Relaxed structures: F-43m ZnTe(110) on I-42d AgAlTe2(110)

2 cells of ZnTe(110) on 1 of AgAlTe2(110), with [1-12] along [1-11]; the film is strained by +4.2% and −1.2% in the plane and −0.4% along its normal. The learned potential PET-MAD placed the film on the substrate, for up to three pairs of terminations. DFT then relaxed up to 6 Å on each side of the interface, with the rest of the substrate held and the rest of the film rigid, and the same atoms of each slab alone.

The interface (9 Ag, 9 Al, 36 Te and 18 Zn atoms), relaxed in r2SCAN+rVV10:
72
Lattice="7.5008 0 0 -2.1458 7.1874 0 0 0 51.2" pbc="T T F"
Te 0.201 2.845 6.62
Te 2.62 6.291 7.267
Ag 7.16 0.499 7.888
Al 2.142 3.804 7.882
Ag -0.656 3.458 9.169
Al 3.734 0.082 9.445
Te 3.977 2.705 9.357
Te -0.849 6.293 9.593
Te 2.865 6.362 11.581
Al 0 0 11.672
Ag 2.677 3.594 11.672
Te 0.079 2.622 11.763
Te -0.994 6.216 13.822
Ag 3.75 0 13.913
Al -1.073 3.594 13.913
Te 3.938 2.768 14.003
Te 0.187 2.768 16.062
Ag 0 0 16.153
Al 2.677 3.594 16.153
Te 2.756 6.216 16.244
Te 3.829 2.622 18.303
Al 3.75 0 18.394
Ag -1.073 3.594 18.394
Te -0.886 6.362 18.485
Te 2.869 6.356 20.52
Al 5.346 7.185 20.62
Ag 2.68 3.581 20.652
Te 0.069 2.619 20.757
Te -0.985 6.222 22.744
Al 6.405 3.613 22.891
Ag 1.617 7.178 22.85
Te 3.929 2.765 23.003
Ag 7.496 0.008 25.056
Te 0.194 2.792 25.069
Al 2.718 3.695 25.143
Te 2.762 6.261 25.172
Te 3.93 2.639 27.262
Zn -1.052 3.675 27.299
Te -0.912 6.283 27.332
Zn 1.568 7.096 27.326
Te 0.172 2.654 29.404
Zn 2.674 3.607 29.433
Te 2.867 6.266 29.456
Zn -2.124 7.169 29.452
Te 3.93 2.666 31.551
Zn -1.055 3.592 31.565
Te -0.888 6.257 31.586
Zn 1.612 7.183 31.583
Te 0.181 2.669 33.706
Zn 2.693 3.591 33.707
Te 2.858 6.262 33.706
Zn -2.131 7.185 33.707
Te 3.931 2.669 35.85
Te -0.892 6.262 35.85
Zn -1.058 3.591 35.85
Zn 1.62 7.185 35.85
Te 0.181 2.669 37.993
Zn 2.693 3.591 37.994
Te 2.858 6.262 37.993
Zn -2.131 7.185 37.994
Zn 3.757 0.004 40.113
Te 3.919 2.678 40.149
Zn -1.066 3.598 40.113
Te -0.904 6.271 40.149
Te 0.183 2.67 42.257
Zn 2.697 3.591 42.336
Te 2.861 6.264 42.257
Zn -2.126 7.185 42.336
Zn 3.386 0.287 43.886
Zn 6.064 3.881 43.886
Te 3.799 2.776 44.58
Te -1.024 6.369 44.58

The strained slab of F-43m ZnTe(110) alone (18 Te and 18 Zn atoms), relaxed in r2SCAN+rVV10:
36
Lattice="7.5008 0 0 -2.1458 7.1874 0 0 0 30.72" pbc="T T F"
Te 3.8 2.774 6.631
Te -1.023 6.368 6.631
Zn 3.385 0.288 7.324
Zn 6.062 3.881 7.324
Zn 2.697 3.591 8.874
Zn -2.127 7.185 8.874
Te 0.183 2.67 8.954
Te 2.86 6.264 8.954
Zn 3.755 0.005 11.097
Te 3.918 2.678 11.062
Zn -1.068 3.599 11.097
Te -0.905 6.272 11.062
Te 0.181 2.669 13.216
Zn 2.693 3.591 13.216
Te 2.858 6.262 13.216
Zn -2.131 7.185 13.216
Te 3.931 2.669 15.359
Zn -1.058 3.591 15.36
Te -0.892 6.262 15.359
Zn 1.62 7.185 15.36
Te 0.181 2.669 17.503
Zn 2.693 3.591 17.503
Te 2.858 6.262 17.503
Zn -2.131 7.185 17.503
Zn 3.757 0.004 19.622
Zn -1.066 3.598 19.622
Te 3.919 2.678 19.658
Te -0.904 6.271 19.658
Te 0.183 2.67 21.766
Zn 2.697 3.591 21.846
Te 2.861 6.264 21.766
Zn -2.126 7.185 21.846
Zn 3.386 0.287 23.395
Zn 6.064 3.881 23.395
Te 3.799 2.776 24.09
Te -1.024 6.369 24.09
